Relaxed point defects in In7As6Te2Na (P-4m2)

Each is one defect in a periodic cell, named by the atoms that it adds and removes. Nearby atoms may have rearranged, and its site needn't be the most stable one. Unless it was free, the lattice is the bulk crystal's, which may come from another functional.

One interstitial Te atom (As30In35Na5Te11, charge -1, atomic moments summing to 0.6 μB), relaxed in r2SCAN:
81
Lattice="8.7156 -4.3578 0 4.3578 8.7156 0 0 0 25.8782" pbc="T T T"
In 4.355 -0.007 0.002
In 8.717 0.009 0.004
In 8.715 4.359 -0.002
As 8.711 -2.179 1.489
As 4.362 2.178 1.488
As 8.72 2.183 1.5
As 4.359 6.538 1.488
As 8.711 6.535 1.499
In 6.534 -2.176 2.994
In 2.178 2.178 2.979
In 6.538 2.175 2.994
In 10.905 2.166 2.995
In 6.528 6.55 2.997
As 2.204 0.016 4.487
As 6.537 0.001 4.492
As 10.867 -0.016 4.487
As 6.523 4.362 4.467
As 10.908 4.353 4.467
In 8.714 4.357 5.941
In 8.732 -4.315 5.966
In 4.373 0 6.019
In 8.701 0.003 6.02
In 4.34 4.315 5.965
As 4.357 6.538 7.365
As 8.704 -2.173 7.516
As 4.372 2.176 7.516
As 8.667 2.215 7.462
As 8.767 6.503 7.46
In 10.907 2.26 8.858
In 6.527 6.458 8.853
In 2.181 2.187 9.02
In 6.536 -2.175 9.06
In 6.54 2.18 9.061
Te 2.194 -0.14 10.577
Te 10.884 0.151 10.584
Te 6.536 0.002 10.805
Te 10.918 4.34 10.75
Te 6.519 4.381 10.75
Na 0.045 0.031 12.931
Te 2.187 2.146 12.939
Na 4.313 4.295 12.918
Na 8.719 4.352 12.932
Na 8.768 -0.067 12.952
Na 4.315 0.025 12.965
Te 4.382 -2.18 15.127
Te 8.697 2.155 15.116
Te 4.361 6.521 15.08
Te 8.57 -2.195 15.295
Te 4.503 2.175 15.297
In 10.891 2.179 16.816
In 6.543 6.537 16.819
In 2.177 2.176 16.857
In 6.459 -2.172 17.021
In 6.622 2.181 17.015
As 2.179 -0.012 18.362
As 10.895 0.011 18.359
As 10.861 4.304 18.418
As 6.574 4.414 18.42
As 6.536 0.004 18.501
In 4.322 0.019 19.908
In 8.752 -0.016 19.904
In 4.357 4.371 19.853
In 8.718 4.359 19.938
In 4.36 8.7 19.856
As 4.363 -2.163 21.407
As 8.73 -2.204 21.386
As 4.341 2.206 21.387
As 8.71 2.164 21.406
As 4.358 6.536 21.381
In 6.55 -2.168 22.881
In 2.177 2.18 22.893
In 6.523 2.17 22.879
In 10.899 2.18 22.879
In 6.532 6.533 22.882
As 2.177 -0.004 24.383
As 6.537 0.002 24.389
As 10.895 0.004 24.386
As 6.538 4.352 24.376
As 10.892 4.362 24.374
In 4.365 4.356 25.874
In 13.065 4.359 25.871

One interstitial As atom (As31In35Na5Te10, charge +1), relaxed in r2SCAN:
81
Lattice="8.7156 -4.3578 0 4.3578 8.7156 0 0 0 25.8782" pbc="T T T"
In 4.36 0.001 0.047
In 8.719 -0.006 0.029
In 4.354 4.366 0.035
In 8.702 4.354 0.025
In 13.052 4.364 0.027
As 8.72 -2.179 1.528
As 4.366 2.185 1.527
As 8.712 2.176 1.519
As 4.352 6.545 1.525
As 8.722 6.529 1.525
In 6.544 -2.183 3.036
In 2.19 2.185 3.031
In 6.543 2.173 3.036
In 10.888 2.189 3.03
In 6.539 6.54 3.023
As 2.2 0.003 4.519
As 6.551 -0.008 4.537
As 10.892 0.011 4.525
As 6.537 4.359 4.517
As 10.906 4.359 4.54
In 0.029 0.008 6.023
In 4.372 -0.017 6.036
In 8.728 -0.004 6.046
In 4.359 4.377 6.018
In 8.71 4.359 6.023
As 8.737 -2.188 7.55
As 4.344 2.188 7.493
As 8.721 2.185 7.532
As 8.707 6.518 7.544
As 4.42 6.552 7.527
In 6.543 -2.21 9.015
In 2.202 2.14 9.045
In 6.513 2.222 8.985
In 10.936 2.208 8.973
In 6.56 6.553 9.105
Te 6.341 0.019 10.663
Te 2.356 4.378 10.688
Te 6.587 4.333 10.822
Te 10.996 4.335 10.776
Te 2.253 0.009 10.861
Na 8.678 0.321 12.293
Na 8.823 4.081 12.82
Na 4.368 4.157 12.94
Na 4.44 8.601 12.925
Na 4.498 -0.43 13.048
Te 7.656 -1.968 14.367
As 9.822 -0.64 14.808
Te 4.437 1.947 15.065
Te 8.446 6.04 15.128
Te 4.223 6.411 15.082
Te 8.811 1.837 15.251
In 6.303 -2.214 16.813
In 6.464 2.087 16.946
In 2.288 2.393 16.869
In 6.355 6.511 16.869
In 10.994 2.198 17.061
As 2.099 0.076 18.235
As 6.501 -0.094 18.387
As 6.501 4.327 18.374
As 10.894 4.417 18.409
As 2.234 4.394 18.549
In 4.269 -0.007 19.834
In 0.025 0.031 19.893
In 8.685 -0.031 19.934
In 8.682 4.352 19.889
In 4.427 4.341 20.018
As 8.707 -2.191 21.424
As 4.345 2.122 21.408
As 8.686 2.174 21.38
As 8.669 6.545 21.357
As 4.376 6.575 21.404
In 6.495 -2.178 22.887
In 2.177 2.175 22.932
In 6.525 2.156 22.922
In 10.884 2.181 22.884
In 6.535 6.554 22.933
As 2.177 0.005 24.426
As 6.533 -0.017 24.406
As 10.896 0.01 24.39
As 6.523 4.354 24.391
As 10.873 4.359 24.381

One interstitial As atom (As31In35Na5Te10, charge +3), relaxed in r2SCAN:
81
Lattice="8.7156 -4.3578 0 4.3578 8.7156 0 0 0 25.8782" pbc="T T T"
As 4.372 -2.176 1.461
As 8.723 -2.167 1.468
As 4.371 2.178 1.471
As 8.731 2.185 1.47
As 4.38 6.53 1.465
In 6.541 -2.186 2.931
In 2.189 2.195 2.925
In 6.551 2.186 2.935
In 10.915 2.174 2.92
In 6.559 6.557 2.931
As 2.176 0.028 4.464
As 6.521 -0.009 4.459
As 10.913 4.339 4.46
As 2.186 4.366 4.492
As 6.571 4.38 4.462
In 0.005 0.007 5.929
In 8.697 0.015 5.91
In 4.342 0.066 5.925
In 4.391 4.347 5.907
In 8.749 4.296 5.925
As 4.367 -2.177 7.361
As 8.635 2.137 7.492
As 4.434 2.228 7.492
As 8.709 -2.181 7.617
As 4.364 6.554 7.621
In 6.389 -1.956 8.973
In 10.754 1.981 8.992
In 2.31 2.381 8.991
In 6.694 6.326 8.96
In 6.532 2.184 9.091
As 13.067 4.35 9.355
Te 2.307 -0.021 10.702
Te 10.752 4.384 10.706
Te 6.2 0.048 10.875
Te 10.869 0.001 10.934
Te 6.816 4.326 10.869
Na 8.498 -0.09 12.953
Na 4.511 4.444 12.96
Na 13.049 4.365 13.051
Na 4.224 0.061 13.344
Na 8.786 4.214 13.299
Te 8.753 -2.202 15.097
Te 8.742 1.956 15.146
Te 4.403 2.363 15.124
Te 8.752 6.486 15.14
Te 4.395 6.571 15.092
In 6.588 -2.188 16.872
In 2.217 2.2 16.856
In 6.566 2.175 16.884
In 10.939 2.16 16.858
In 6.556 6.537 16.872
As 2.207 0.012 18.335
As 10.922 4.342 18.342
As 6.551 -0.01 18.357
As 2.21 4.358 18.368
As 6.566 4.359 18.357
In 0.028 -0.001 19.84
In 8.736 0.005 19.849
In 8.746 4.361 19.848
In 4.374 -0.007 19.852
In 4.388 4.349 19.859
As 8.734 -2.181 21.341
As 8.737 2.182 21.345
As 4.384 6.538 21.344
As 4.377 -2.181 21.352
As 4.378 2.171 21.351
In 6.559 -2.175 22.836
In 2.195 2.18 22.834
In 6.559 2.18 22.833
In 10.918 2.182 22.833
In 6.555 6.535 22.841
As 6.555 0.004 24.344
As 2.196 4.361 24.348
As 6.553 4.355 24.346
As 2.195 0.003 24.35
As 10.912 4.359 24.35
In 0.016 0.002 25.83
In 4.378 0.002 25.821
In 8.729 0.006 25.822
In 4.378 4.354 25.821
In 8.729 4.361 25.822

One interstitial As atom (As31In35Na5Te10, charge -1), relaxed in r2SCAN:
81
Lattice="8.7156 -4.3578 0 4.3578 8.7156 0 0 0 25.8782" pbc="T T T"
In 4.323 0.015 0.011
In 8.674 0.022 0.023
In 4.327 4.367 0.016
In 8.683 4.375 0.01
In 13.039 4.369 0.019
As 4.359 -2.164 1.519
As 8.715 -2.161 1.523
As 4.356 2.191 1.525
As 8.713 2.202 1.527
As 4.358 6.55 1.523
In 6.542 -2.161 3.027
In 2.184 2.209 3.032
In 6.544 2.197 3.033
In 10.901 2.206 3.029
In 6.544 6.564 3.024
As 2.23 0.028 4.532
As 6.569 0.013 4.532
As 2.219 4.391 4.534
As 6.591 4.384 4.519
As 10.962 4.382 4.534
In 8.758 0.011 6.036
In 4.422 4.396 6.023
In 8.783 4.396 6.021
In 0.075 0.024 6.059
In 4.407 0.037 6.06
As 4.404 -2.156 7.542
As 4.373 2.237 7.532
As 8.706 2.21 7.491
As 4.435 6.554 7.543
As 8.778 -2.155 7.561
In 10.895 2.15 8.942
In 6.542 2.263 9.047
In 6.584 -2.126 9.056
In 2.223 2.211 9.106
In 6.603 6.554 9.096
Te 11.156 4.298 10.628
Te 6.882 0.103 10.71
Te 2.681 0.019 10.773
Te 2.504 4.418 10.778
Te 6.82 4.397 10.859
Na 4.805 8.167 12.627
Na 9.069 0.043 12.918
Na 9.223 4.484 13.004
Na 5.053 -0.29 13.112
Na 4.661 4.26 13.09
Te 7.633 -2.553 13.4
Te 4.202 2.01 15.064
Te 8.559 2.297 15.063
Te 8.561 6.453 15.25
Te 4.265 6.557 15.155
As 8.515 -1.409 15.559
In 1.919 1.996 16.75
In 6.366 2.13 16.829
In 10.734 2.122 16.827
In 6.451 -2.178 16.936
In 6.408 6.477 16.948
As 10.792 -0.097 18.294
As 2.067 -0.049 18.421
As 6.383 0.025 18.445
As 6.402 4.28 18.394
As 10.794 4.303 18.358
In 8.635 0.007 19.828
In 4.235 0.032 19.93
In 4.208 4.343 19.856
In 8.617 4.335 19.853
In 12.954 4.342 19.88
As 8.634 -2.171 21.366
As 4.253 2.204 21.425
As 8.65 2.166 21.378
As 4.279 6.519 21.382
As 8.641 6.52 21.374
In 6.47 -2.177 22.872
In 2.078 2.187 22.901
In 6.471 2.18 22.871
In 10.827 2.178 22.883
In 6.469 6.529 22.872
As 2.133 -0.004 24.39
As 6.495 0.005 24.388
As 10.847 0.01 24.407
As 6.499 4.358 24.391
As 10.859 4.364 24.389

One interstitial As atom (As31In35Na5Te10, charge -3), relaxed in r2SCAN:
81
Lattice="8.7156 -4.3578 0 4.3578 8.7156 0 0 0 25.8782" pbc="T T T"
In 4.358 -0.01 0.002
In 8.716 0.012 0.004
As 8.711 -2.179 1.484
As 4.361 2.178 1.486
As 8.718 2.187 1.502
As 4.355 6.539 1.488
As 8.711 6.53 1.501
In 6.538 -2.182 3.004
In 2.177 2.179 2.994
In 6.533 2.183 3.006
In 10.901 2.171 3.013
In 6.527 6.549 3.01
As 2.202 0.014 4.503
As 6.536 0.002 4.498
As 10.869 -0.012 4.503
As 6.524 4.363 4.485
As 10.904 4.357 4.487
In 0.007 0.014 6.001
In 4.378 -0.013 6.043
In 8.695 0.017 6.043
In 4.347 4.347 5.997
In 8.713 4.36 5.999
As 4.351 6.537 7.441
As 8.72 -2.178 7.528
As 4.353 2.184 7.525
As 8.69 2.204 7.52
As 8.74 6.515 7.52
In 10.916 2.078 8.996
In 6.509 6.637 8.984
In 6.546 -2.197 9.064
In 2.18 2.181 9.089
In 6.527 2.2 9.06
Te 6.534 0.003 10.801
Te 10.909 4.312 10.763
Te 6.536 4.408 10.754
Te 2.209 -0.001 10.861
Te 10.868 -0.002 10.871
As 2.187 2.164 12.849
Na 8.717 -4.349 12.926
Na 4.378 4.323 12.917
Na 8.718 4.354 12.941
Na 4.353 -0.019 12.974
Na 8.715 -0.008 12.972
Te 8.756 -2.193 15.031
Te 4.318 2.168 15.026
Te 4.422 -2.189 15.133
Te 8.658 2.173 15.126
Te 4.365 6.523 15.093
In 2.18 2.174 16.826
In 10.864 2.162 16.813
In 6.576 6.546 16.82
In 6.674 -2.195 16.892
In 6.406 2.187 16.885
As 2.191 0.001 18.354
As 6.537 -0.002 18.406
As 10.884 -0.007 18.351
As 10.866 4.307 18.381
As 6.569 4.398 18.38
In 4.367 4.379 19.832
In 4.351 8.692 19.835
In 4.371 0.018 19.868
In 8.705 -0.017 19.865
In 8.716 4.359 19.895
As 4.371 -2.159 21.381
As 8.728 -2.208 21.368
As 4.347 2.209 21.369
As 8.706 2.16 21.379
As 4.359 6.535 21.377
In 6.551 -2.169 22.865
In 2.179 2.18 22.873
In 6.527 2.172 22.864
In 10.888 2.176 22.862
In 6.545 6.538 22.863
As 2.181 -0.004 24.376
As 6.537 0.002 24.379
As 10.892 0.004 24.378
As 6.541 4.354 24.365
As 10.889 4.361 24.361
In 4.365 4.359 25.869
In 8.715 4.358 25.873
In 13.064 4.357 25.865

One interstitial As atom (As31In35Na5Te10, charge +2, atomic moments summing to 0.5 μB), relaxed in r2SCAN:
81
Lattice="8.7156 -4.3578 0 4.3578 8.7156 0 0 0 25.8782" pbc="T T T"
As 4.37 -2.176 1.47
As 8.719 -2.173 1.468
As 4.364 2.177 1.467
As 8.734 2.187 1.466
As 4.377 6.537 1.47
In 2.182 2.187 2.939
In 6.548 2.183 2.932
In 10.913 2.18 2.941
In 6.541 -2.183 2.951
In 6.554 6.55 2.952
As 2.165 0.021 4.483
As 6.529 0.005 4.463
As 10.918 4.347 4.482
As 2.183 4.362 4.477
As 6.559 4.363 4.462
In 8.707 -0.007 5.928
In 4.348 0.062 5.93
In 8.736 4.308 5.932
In 4.376 4.367 5.919
In 0.003 0.007 5.982
As 4.363 -2.172 7.381
As 8.664 2.144 7.487
As 4.407 2.225 7.489
As 8.715 -2.16 7.572
As 4.355 6.524 7.564
In 6.647 6.373 8.944
In 6.43 -2 8.957
In 10.796 2.016 8.99
In 6.536 2.184 9.042
In 2.27 2.35 8.989
As 13.057 4.328 9.656
Te 2.386 -0.013 10.772
Te 6.233 0.043 10.836
Te 6.795 4.332 10.83
Te 10.653 4.39 10.779
Te 10.865 0.004 10.912
Na 8.513 -0.063 12.945
Na 4.492 4.397 12.934
Na 13.04 4.35 13.071
Na 4.282 0.055 13.307
Na 8.692 4.259 13.299
Te 4.401 -2.201 15.148
Te 8.755 -2.185 15.073
Te 8.751 1.997 15.125
Te 4.409 2.326 15.12
Te 4.4 6.523 15.07
In 2.21 2.196 16.836
In 10.947 2.161 16.837
In 6.609 -2.184 16.861
In 6.58 2.175 16.869
In 6.548 6.536 16.858
As 2.204 0.012 18.324
As 6.563 -0.006 18.348
As 10.931 4.342 18.328
As 2.209 4.357 18.349
As 6.57 4.358 18.347
In 0.03 -0.002 19.837
In 4.378 -0.009 19.837
In 8.745 0.008 19.846
In 4.388 4.345 19.845
In 8.753 4.363 19.837
As 4.382 -2.18 21.341
As 8.739 -2.179 21.336
As 4.381 2.169 21.34
As 8.741 2.186 21.339
As 4.383 6.533 21.335
In 6.562 -2.174 22.833
In 2.2 2.178 22.833
In 6.559 2.18 22.83
In 10.92 2.182 22.832
In 6.557 6.534 22.833
As 2.195 -0.001 24.342
As 6.556 0.004 24.342
As 2.198 4.36 24.342
As 6.551 4.356 24.342
As 10.914 4.361 24.343
In 0.017 0.002 25.831
In 4.375 0 25.824
In 8.733 0.005 25.826
In 4.374 4.359 25.828
In 8.731 4.362 25.823

One interstitial As atom (As31In35Na5Te10, charge -2, atomic moments summing to 0.5 μB), loosely relaxed in r2SCAN:
81
Lattice="8.7156 -4.3578 0 4.3578 8.7156 0 0 0 25.8782" pbc="T T T"
In 4.354 -0.003 0
In 8.718 0.003 0.001
As 8.712 -2.178 1.495
As 4.359 2.181 1.491
As 8.719 2.183 1.498
As 4.356 6.538 1.49
As 8.71 6.535 1.5
In 6.533 -2.176 3.006
In 2.179 2.182 3
In 6.537 2.182 3.002
In 10.899 2.172 3.008
In 6.528 6.544 3.009
As 2.202 0.012 4.501
As 6.534 0.004 4.503
As 10.873 -0.008 4.504
As 6.526 4.361 4.487
As 10.908 4.358 4.486
In 0.013 0.026 5.998
In 4.369 -0.003 6.041
In 8.7 0.008 6.038
In 4.348 4.338 6.001
In 8.72 4.362 5.986
As 4.355 6.541 7.419
As 8.715 -2.173 7.537
As 4.351 2.178 7.539
As 8.669 2.208 7.497
As 8.76 6.512 7.5
In 10.899 2.181 8.938
In 6.523 6.534 8.935
In 6.544 -2.177 9.08
In 2.176 2.188 9.08
In 6.527 2.18 9.075
Te 2.21 -0.076 10.711
Te 10.871 0.089 10.72
Te 6.545 0.003 10.826
Te 10.931 4.334 10.77
Te 6.496 4.38 10.769
Na 0.078 0.072 12.935
As 2.188 2.154 12.893
Na 4.277 4.256 12.937
Na 8.715 4.351 12.921
Na 8.807 -0.088 12.958
Na 4.284 0.054 12.956
Te 4.4 -2.175 15.111
Te 8.687 2.152 15.108
Te 4.364 6.521 15.078
Te 8.645 -2.185 15.172
Te 4.428 2.154 15.171
In 2.181 2.178 16.811
In 10.88 2.161 16.801
In 6.56 6.548 16.802
In 6.555 -2.188 16.95
In 6.526 2.195 16.945
As 2.183 0.004 18.341
As 2.175 4.35 18.344
As 6.538 0.004 18.447
As 10.864 4.293 18.39
As 6.574 4.421 18.397
In 4.36 4.373 19.834
In 4.357 8.695 19.833
In 4.345 0.017 19.869
In 8.729 -0.02 19.873
In 8.721 4.352 19.9
As 4.364 -2.166 21.379
As 8.725 -2.205 21.366
As 4.35 2.201 21.367
As 8.71 2.162 21.386
As 4.357 6.534 21.369
In 6.543 -2.17 22.864
In 2.18 2.179 22.869
In 6.529 2.171 22.868
In 10.894 2.182 22.867
In 6.539 6.531 22.863
As 2.181 -0.005 24.372
As 6.537 -0.001 24.381
As 10.894 0.004 24.374
As 6.54 4.353 24.367
As 10.892 4.364 24.367
In 8.713 -4.355 25.87
In 4.362 4.359 25.87
In 8.717 4.361 25.873

One interstitial In atom (As30In36Na5Te10, charge +3), loosely relaxed in r2SCAN:
81
Lattice="8.7156 -4.3578 0 4.3578 8.7156 0 0 0 25.8782" pbc="T T T"
As 4.367 -2.18 1.461
As 8.716 -2.173 1.468
As 4.361 2.172 1.471
As 8.726 2.186 1.474
As 4.372 6.532 1.466
In 6.539 -2.194 2.929
In 2.18 2.194 2.925
In 6.545 2.18 2.927
In 10.915 2.171 2.925
In 6.556 6.552 2.924
As 2.204 0.025 4.465
As 6.544 -0.015 4.465
As 10.928 4.336 4.471
As 2.207 4.361 4.504
As 6.582 4.376 4.461
In 0.035 -0.001 5.91
In 8.718 0.031 5.904
In 4.368 0.081 5.923
In 4.417 4.344 5.907
In 8.762 4.287 5.92
As 4.393 -2.174 7.336
As 8.671 2.132 7.498
As 4.505 2.24 7.497
As 8.775 -2.21 7.614
As 4.413 6.573 7.63
In 6.422 -1.976 8.936
In 10.79 1.986 8.978
In 2.399 2.39 8.984
In 6.762 6.325 8.983
In 6.593 2.195 9.125
In 0.086 0.012 9.383
Te 2.516 -0.003 10.694
Te 10.73 4.375 10.674
Te 6.427 0.01 10.853
Te 6.855 4.339 10.899
Te 2.283 4.371 10.905
Na 8.693 -0.083 12.989
Na 4.592 4.427 13.028
Na 0.225 0.004 13.086
Na 4.51 0.048 13.321
Na 9.007 4.272 13.326
Te 8.641 -2.203 15.093
Te 8.643 2.012 15.127
Te 4.292 2.324 15.124
Te 4.291 6.564 15.093
Te 8.638 6.513 15.155
In 6.483 -2.189 16.876
In 2.101 2.19 16.85
In 6.466 2.183 16.875
In 10.834 2.16 16.855
In 6.442 6.54 16.882
As 2.138 0.013 18.342
As 10.858 4.341 18.343
As 6.494 -0.004 18.352
As 10.857 -0.005 18.357
As 6.5 4.359 18.36
In 4.318 -0.005 19.846
In 8.679 0.008 19.846
In 8.686 4.362 19.849
In 13.039 4.356 19.846
In 4.322 4.346 19.854
As 8.688 -2.177 21.342
As 8.691 2.183 21.348
As 4.335 6.533 21.344
As 8.691 6.536 21.349
As 4.331 2.17 21.351
In 6.517 -2.175 22.831
In 2.151 2.174 22.833
In 6.515 2.176 22.829
In 10.875 2.179 22.831
In 6.513 6.531 22.833
As 2.166 -0.003 24.346
As 6.528 0.002 24.345
As 10.885 -0.002 24.349
As 6.528 4.352 24.344
As 10.887 4.358 24.343
In 4.351 -0.001 25.813
In 8.706 0.006 25.818
In 4.354 4.352 25.817
In 8.709 4.357 25.812
In 13.065 4.358 25.821

One interstitial In atom (As30In36Na5Te10, charge +1), relaxed in r2SCAN:
81
Lattice="8.7156 -4.3578 0 4.3578 8.7156 0 0 0 25.8782" pbc="T T T"
As 4.354 -2.173 1.493
As 8.712 -2.181 1.488
As 4.354 2.173 1.492
As 8.715 2.18 1.495
As 4.349 6.538 1.499
In 6.534 -2.186 2.982
In 2.172 2.183 2.981
In 6.534 2.163 2.982
In 10.889 2.18 3
In 6.532 6.551 2.984
As 2.163 0.014 4.507
As 6.545 -0.015 4.506
As 10.876 -0.006 4.511
As 6.533 4.356 4.474
As 10.903 4.362 4.512
In 8.715 -4.329 6.025
In 4.355 0 5.968
In 8.708 -0.031 6.025
In 8.704 4.328 5.964
In 4.359 4.384 5.961
As 4.429 2.195 7.464
As 8.713 2.17 7.504
As 4.356 6.543 7.503
As 8.641 6.518 7.463
As 8.713 -2.181 7.604
In 6.41 -2.2 8.963
In 2.301 2.192 8.963
In 6.564 2.213 9.024
In 10.894 2.178 8.975
In 6.507 6.501 9.023
Te 2.277 -0.01 10.754
Te 6.433 0.005 10.751
Te 10.859 4.328 10.788
Te 2.206 4.385 10.784
Te 6.537 4.358 10.818
In 8.713 -2.178 11.501
Na 4.358 0 13.011
Na 4.362 4.248 12.967
Na 8.703 4.477 12.98
Na 8.653 0.385 13.084
Na 4.409 8.333 13.083
Te 8.716 -2.177 14.967
Te 4.341 -2.126 15.109
Te 4.381 2.135 15.101
Te 8.731 2.379 15.18
Te 4.359 6.336 15.18
In 6.563 -2.176 16.794
In 2.159 2.181 16.789
In 6.53 2.2 16.879
In 10.903 2.178 16.912
In 6.552 6.524 16.886
As 2.165 0.018 18.326
As 6.554 -0.009 18.324
As 10.871 -0.029 18.346
As 10.923 4.388 18.344
As 6.538 4.359 18.393
In 4.36 0.002 19.818
In 0.01 0.015 19.865
In 8.706 -0.01 19.863
In 4.337 4.353 19.86
In 8.739 4.364 19.857
As 4.358 -2.166 21.344
As 4.359 2.168 21.345
As 8.726 2.179 21.348
As 4.348 6.541 21.35
As 8.714 -2.177 21.374
In 6.542 2.182 22.845
In 6.533 6.533 22.844
In 6.528 -2.172 22.862
In 2.186 2.175 22.86
In 10.895 2.179 22.864
As 2.172 -0.007 24.359
As 6.538 0.01 24.362
As 2.185 4.355 24.366
As 6.534 4.358 24.358
As 10.884 4.361 24.364
In 4.354 0.001 25.851
In 8.719 0.001 25.859
In 4.361 4.358 25.867
In 8.707 4.36 25.864
In 13.066 4.355 25.857

One interstitial In atom (As30In36Na5Te10, charge +2, atomic moments summing to 0.6 μB), relaxed in r2SCAN:
81
Lattice="8.7156 -4.3578 0 4.3578 8.7156 0 0 0 25.8782" pbc="T T T"
As 4.368 -2.18 1.459
As 8.724 -2.174 1.462
As 4.366 2.177 1.471
As 8.728 2.182 1.474
As 4.37 6.532 1.463
In 6.547 -2.19 2.931
In 2.186 2.193 2.939
In 6.55 2.178 2.946
In 10.915 2.163 2.943
In 6.555 6.543 2.933
As 2.203 0.014 4.461
As 6.555 -0.017 4.461
As 10.943 4.343 4.465
As 2.212 4.356 4.504
As 6.581 4.372 4.464
In 0.043 -0.003 5.942
In 4.376 0.044 5.922
In 8.726 -0.005 5.941
In 8.77 4.317 5.92
In 4.417 4.353 5.946
As 4.406 -2.177 7.385
As 4.494 2.196 7.481
As 8.678 2.156 7.471
As 8.781 -2.205 7.6
As 4.408 6.558 7.6
In 6.454 -2.019 8.981
In 10.787 2.036 8.98
In 2.398 2.327 9.002
In 6.74 6.366 9.006
In 6.593 2.18 9.082
In 0.093 -0.005 9.485
Te 2.616 -0.009 10.793
Te 6.622 0.015 10.846
Te 10.653 4.37 10.767
Te 6.725 4.324 10.871
Te 2.328 4.373 10.867
Na 8.857 -0.052 13.009
Na 4.54 4.383 13.04
Na 0.205 0.002 13.051
Na 4.687 0.034 13.243
Na 8.79 4.317 13.259
Te 8.63 -2.198 15.081
Te 8.629 2.062 15.117
Te 4.28 2.262 15.117
Te 8.631 6.55 15.144
Te 4.28 6.551 15.082
In 2.085 2.188 16.84
In 10.822 2.173 16.842
In 6.473 -2.181 16.861
In 6.452 2.187 16.866
In 6.432 6.552 16.864
As 2.123 0.016 18.341
As 6.485 0.001 18.344
As 10.847 0.001 18.34
As 6.486 4.368 18.345
As 10.849 4.35 18.336
In 4.308 -0.003 19.838
In 8.671 0.01 19.837
In 4.311 4.352 19.844
In 8.673 4.364 19.837
In 13.025 4.361 19.845
As 8.681 -2.171 21.338
As 4.325 2.174 21.34
As 8.685 2.186 21.338
As 4.328 6.536 21.339
As 8.685 6.537 21.34
In 6.51 -2.172 22.834
In 2.148 2.179 22.83
In 6.509 2.178 22.827
In 10.867 2.181 22.831
In 6.51 6.534 22.833
As 2.167 0 24.341
As 6.527 0.005 24.343
As 10.884 0 24.342
As 6.526 4.354 24.34
As 10.884 4.36 24.34
In 4.349 0.004 25.823
In 8.708 0.006 25.824
In 4.352 4.353 25.823
In 8.708 4.355 25.822
In 13.065 4.357 25.825

Te in place of one Na atom (As30In35Na4Te11, charge +1), loosely relaxed in r2SCAN:
80
Lattice="8.7156 -4.3578 0 4.3578 8.7156 0 0 0 25.8782" pbc="T T T"
In 4.353 -0.004 0.004
In 8.711 -0.003 0.006
In 4.352 4.358 0.007
In 8.706 4.356 0.004
In 13.065 4.356 0.003
As 8.693 -2.183 1.502
As 4.339 2.176 1.495
As 8.699 2.177 1.498
As 4.34 6.54 1.502
As 8.695 6.533 1.502
In 6.511 -2.184 3.02
In 2.156 2.176 3.009
In 6.515 2.174 3.005
In 10.873 2.183 3.015
In 6.515 6.542 3.02
As 2.152 0.007 4.519
As 6.509 0.002 4.51
As 10.868 -0.001 4.506
As 6.498 4.35 4.502
As 10.859 4.354 4.525
In 4.336 0.013 6.024
In 8.692 0 6.01
In 4.323 4.347 6.018
In 8.661 4.355 6.018
In 13.045 4.357 6.029
As 8.628 -2.167 7.516
As 4.304 2.181 7.544
As 8.641 2.172 7.516
As 4.303 6.522 7.518
As 8.64 6.543 7.509
In 6.435 -2.206 9.027
In 2.085 2.174 9.005
In 10.818 2.236 8.999
In 6.468 6.526 9.028
In 6.484 2.17 9.052
Te 10.86 0.019 10.727
Te 11.122 4.362 10.719
Te 2.157 0.003 10.792
Te 6.31 -0.013 10.777
Te 6.748 4.354 10.781
Na 8.601 -0.117 12.643
Na 4.425 4.435 12.625
Na 9.014 4.22 12.861
Na 4.176 0.123 13.03
Te 0.553 0.012 13.746
Te 8.723 1.982 15.022
Te 8.742 6.489 14.993
Te 4.379 2.421 15.063
Te 4.4 6.328 15.148
Te 8.763 -1.967 15.178
In 6.564 2.183 16.8
In 6.431 -2.181 16.858
In 2.309 2.219 16.91
In 10.795 2.167 16.861
In 6.682 6.49 16.868
As 2.204 -0.013 18.3
As 6.534 0.012 18.314
As 10.914 4.351 18.318
As 6.588 4.323 18.352
As 2.206 4.383 18.391
In 0.028 -0.007 19.841
In 4.369 -0.001 19.857
In 8.705 -0.005 19.862
In 8.747 4.343 19.88
In 4.406 4.366 19.882
As 4.369 -2.18 21.345
As 8.717 -2.191 21.336
As 4.365 2.175 21.348
As 8.722 2.166 21.36
As 4.377 6.548 21.353
In 6.542 -2.185 22.871
In 2.179 2.176 22.865
In 6.539 2.174 22.877
In 10.905 2.17 22.873
In 6.551 6.538 22.878
As 2.175 0.002 24.363
As 6.535 -0.006 24.365
As 2.176 4.351 24.364
As 6.529 4.356 24.364
As 10.888 4.352 24.36
